Relaxed crystal structures

Th3Ni3Bi4 (I-43d), relaxed in r2SCAN+rVV10:
{"group": "I-43d", "cell": {"a": 9.752}, "sites": [["Th", "12a", 0.375, 0, 0.25], ["Ni", "12b", 0.875, 0, 0.25], ["Bi", "16c", 0.0821, 0.0821, 0.0821]]}

Ba3Mg3Bi4 (I-43d), relaxed in r2SCAN+rVV10:
{"group": "I-43d", "cell": {"a": 11.033}, "sites": [["Ba", "12a", 0.375, 0, 0.25], ["Mg", "12b", 0.875, 0, 0.25], ["Bi", "16c", 0.0728, 0.0728, 0.0728]]}
